Relaxed structures from a DFT study of TiN (Fm-3m); in shear on (001) along [100]

They can include metastable forms, forms that only their symmetry keeps from distorting, and reference structures, such as a clean host or a free molecule. Many lattices were held, and may come from another functional.

The crystal (TiN), relaxed in r2SCAN with its shear strain held at 1.4% and its other strains free:
{"group": "Immm", "cell": {"a": 2.971, "b": 3.013, "c": 4.231}, "sites": [["N", "2c", 0, 0, 0.5], ["Ti", "2a", 0, 0, 0]]}

The crystal (TiN), relaxed in r2SCAN with its shear strain held at 3.5% and its other strains free:
{"group": "C2/m", "cell": {"a": 4.232, "b": 4.23, "c": 2.941, "beta": 133.97}, "sites": [["N", "2b", 0, 0.5, 0], ["Ti", "2a", 0, 0, 0]]}

The crystal (TiN), relaxed in r2SCAN with its shear strain held at 7% and its other strains free:
{"group": "C2/m", "cell": {"a": 4.232, "b": 4.226, "c": 2.891, "beta": 132.89}, "sites": [["N", "2b", 0, 0.5, 0], ["Ti", "2a", 0, 0, 0]]}

The crystal (TiN), relaxed in r2SCAN with its shear strain held at 10.5% and its other strains free:
{"group": "C2/m", "cell": {"a": 4.231, "b": 4.219, "c": 2.844, "beta": 131.74}, "sites": [["N", "2b", 0, 0.5, 0], ["Ti", "2a", 0, 0, 0]]}

The crystal (TiN), relaxed in r2SCAN with its shear strain held at 14% and its other strains free:
{"group": "C2/m", "cell": {"a": 4.23, "b": 4.208, "c": 2.801, "beta": 130.49}, "sites": [["N", "2b", 0, 0.5, 0], ["Ti", "2a", 0, 0, 0]]}

The crystal (TiN), relaxed in r2SCAN with its shear strain held at 17.5% and its other strains free:
{"group": "C2/m", "cell": {"a": 4.227, "b": 4.192, "c": 2.763, "beta": 129.13}, "sites": [["N", "2b", 0, 0.5, 0], ["Ti", "2a", 0, 0, 0]]}

The crystal (TiN), relaxed in r2SCAN with its shear strain held at 21% and its other strains free:
{"group": "C2/m", "cell": {"a": 4.219, "b": 4.174, "c": 2.73, "beta": 127.59}, "sites": [["N", "2b", 0, 0.5, 0], ["Ti", "2a", 0, 0, 0]]}

The crystal (TiN), relaxed in r2SCAN with its shear strain held at 24.5% and its other strains free:
{"group": "C2/m", "cell": {"a": 4.206, "b": 4.156, "c": 2.705, "beta": 125.86}, "sites": [["N", "2b", 0, 0.5, 0], ["Ti", "2a", 0, 0, 0]]}

The crystal (TiN), relaxed in r2SCAN with its shear strain held at 31.5% and its other strains free:
{"group": "C2/m", "cell": {"a": 4.151, "b": 4.124, "c": 2.694, "beta": 121.54}, "sites": [["N", "2b", 0, 0.5, 0], ["Ti", "2a", 0, 0, 0]]}

The crystal (TiN), relaxed in r2SCAN with its shear strain held at 28% and its other strains free:
{"group": "C2/m", "cell": {"a": 4.184, "b": 4.138, "c": 2.691, "beta": 123.86}, "sites": [["N", "2b", 0, 0.5, 0], ["Ti", "2a", 0, 0, 0]]}

The crystal (TiN), relaxed in r2SCAN with its shear strain held at 35% and its other strains free:
{"group": "C2/m", "cell": {"a": 4.118, "b": 4.108, "c": 2.722, "beta": 118.97}, "sites": [["N", "2b", 0, 0.5, 0], ["Ti", "2a", 0, 0, 0]]}

The crystal (TiN), relaxed in PBEsol with its shear strain held at 1.4% and its other strains free:
{"group": "Immm", "cell": {"a": 2.952, "b": 2.993, "c": 4.203}, "sites": [["N", "2c", 0, 0, 0.5], ["Ti", "2a", 0, 0, 0]]}

The crystal (TiN), relaxed in PBEsol with its shear strain held at 3.5% and its other strains free:
{"group": "C2/m", "cell": {"a": 4.204, "b": 4.202, "c": 2.921, "beta": 133.97}, "sites": [["N", "2b", 0, 0.5, 0], ["Ti", "2a", 0, 0, 0]]}

The crystal (TiN), relaxed in PBEsol with its shear strain held at 7% and its other strains free:
{"group": "C2/m", "cell": {"a": 4.205, "b": 4.199, "c": 2.872, "beta": 132.9}, "sites": [["N", "2b", 0, 0.5, 0], ["Ti", "2a", 0, 0, 0]]}

The crystal (TiN), relaxed in PBEsol with its shear strain held at 10.5% and its other strains free:
{"group": "C2/m", "cell": {"a": 4.205, "b": 4.194, "c": 2.825, "beta": 131.76}, "sites": [["N", "2b", 0, 0.5, 0], ["Ti", "2a", 0, 0, 0]]}

The crystal (TiN), relaxed in PBEsol with its shear strain held at 14% and its other strains free:
{"group": "C2/m", "cell": {"a": 4.204, "b": 4.184, "c": 2.781, "beta": 130.55}, "sites": [["N", "2b", 0, 0.5, 0], ["Ti", "2a", 0, 0, 0]]}

The crystal (TiN), relaxed in PBEsol with its shear strain held at 17.5% and its other strains free:
{"group": "C2/m", "cell": {"a": 4.203, "b": 4.17, "c": 2.742, "beta": 129.22}, "sites": [["N", "2b", 0, 0.5, 0], ["Ti", "2a", 0, 0, 0]]}

The crystal (TiN), relaxed in PBEsol with its shear strain held at 21% and its other strains free:
{"group": "C2/m", "cell": {"a": 4.197, "b": 4.154, "c": 2.707, "beta": 127.74}, "sites": [["N", "2b", 0, 0.5, 0], ["Ti", "2a", 0, 0, 0]]}

The crystal (TiN), relaxed in PBEsol with its shear strain held at 24.5% and its other strains free:
{"group": "C2/m", "cell": {"a": 4.187, "b": 4.137, "c": 2.679, "beta": 126.1}, "sites": [["N", "2b", 0, 0.5, 0], ["Ti", "2a", 0, 0, 0]]}

The crystal (TiN), relaxed in PBEsol with its shear strain held at 28% and its other strains free:
{"group": "C2/m", "cell": {"a": 4.17, "b": 4.122, "c": 2.659, "beta": 124.25}, "sites": [["N", "2b", 0, 0.5, 0], ["Ti", "2a", 0, 0, 0]]}

The crystal (TiN), relaxed in PBEsol with its shear strain held at 31.5% and its other strains free:
{"group": "C2/m", "cell": {"a": 4.138, "b": 4.107, "c": 2.656, "beta": 121.98}, "sites": [["N", "2b", 0, 0.5, 0], ["Ti", "2a", 0, 0, 0]]}

The crystal (TiN), relaxed in PBEsol with its shear strain held at 35% and its other strains free:
{"group": "C2/m", "cell": {"a": 4.106, "b": 4.094, "c": 2.675, "beta": 119.49}, "sites": [["N", "2b", 0, 0.5, 0], ["Ti", "2a", 0, 0, 0]]}

The crystal (TiN), relaxed in PBEsol with its shear strain held at 29.75% and its other strains free:
{"group": "C2/m", "cell": {"a": 4.154, "b": 4.114, "c": 2.657, "beta": 123.12}, "sites": [["N", "2b", 0, 0.5, 0], ["Ti", "2a", 0, 0, 0]]}

The crystal (TiN), relaxed in RPBE with its shear strain held at 1.4% and its other strains free:
{"group": "Immm", "cell": {"a": 3.0, "b": 3.042, "c": 4.272}, "sites": [["N", "2c", 0, 0, 0.5], ["Ti", "2a", 0, 0, 0]]}

The crystal (TiN), relaxed in RPBE with its shear strain held at 3.5% and its other strains free:
{"group": "C2/m", "cell": {"a": 4.273, "b": 4.271, "c": 2.969, "beta": 133.97}, "sites": [["N", "2b", 0, 0.5, 0], ["Ti", "2a", 0, 0, 0]]}

The crystal (TiN), relaxed in RPBE with its shear strain held at 7% and its other strains free:
{"group": "C2/m", "cell": {"a": 4.273, "b": 4.266, "c": 2.92, "beta": 132.89}, "sites": [["N", "2b", 0, 0.5, 0], ["Ti", "2a", 0, 0, 0]]}

The crystal (TiN), relaxed in RPBE with its shear strain held at 10.5% and its other strains free:
{"group": "C2/m", "cell": {"a": 4.273, "b": 4.26, "c": 2.873, "beta": 131.73}, "sites": [["N", "2b", 0, 0.5, 0], ["Ti", "2a", 0, 0, 0]]}

The crystal (TiN), relaxed in RPBE with its shear strain held at 14% and its other strains free:
{"group": "C2/m", "cell": {"a": 4.271, "b": 4.248, "c": 2.83, "beta": 130.47}, "sites": [["N", "2b", 0, 0.5, 0], ["Ti", "2a", 0, 0, 0]]}

The crystal (TiN), relaxed in RPBE with its shear strain held at 17.5% and its other strains free:
{"group": "C2/m", "cell": {"a": 4.268, "b": 4.231, "c": 2.792, "beta": 129.09}, "sites": [["N", "2b", 0, 0.5, 0], ["Ti", "2a", 0, 0, 0]]}

The crystal (TiN), relaxed in RPBE with its shear strain held at 21% and its other strains free:
{"group": "C2/m", "cell": {"a": 4.259, "b": 4.212, "c": 2.761, "beta": 127.51}, "sites": [["N", "2b", 0, 0.5, 0], ["Ti", "2a", 0, 0, 0]]}

The crystal (TiN), relaxed in RPBE with its shear strain held at 24.5% and its other strains free:
{"group": "C2/m", "cell": {"a": 4.242, "b": 4.194, "c": 2.738, "beta": 125.7}, "sites": [["N", "2b", 0, 0.5, 0], ["Ti", "2a", 0, 0, 0]]}

The crystal (TiN), relaxed in RPBE with its shear strain held at 31.5% and its other strains free:
{"group": "C2/m", "cell": {"a": 4.179, "b": 4.159, "c": 2.744, "beta": 121.08}, "sites": [["N", "2b", 0, 0.5, 0], ["Ti", "2a", 0, 0, 0]]}

The crystal (TiN), relaxed in RPBE with its shear strain held at 29.75% and its other strains free:
{"group": "C2/m", "cell": {"a": 4.197, "b": 4.167, "c": 2.733, "beta": 122.36}, "sites": [["N", "2b", 0, 0.5, 0], ["Ti", "2a", 0, 0, 0]]}

The crystal (TiN), relaxed in RPBE with its shear strain held at 28% and its other strains free:
{"group": "C2/m", "cell": {"a": 4.214, "b": 4.175, "c": 2.731, "beta": 123.55}, "sites": [["N", "2b", 0, 0.5, 0], ["Ti", "2a", 0, 0, 0]]}
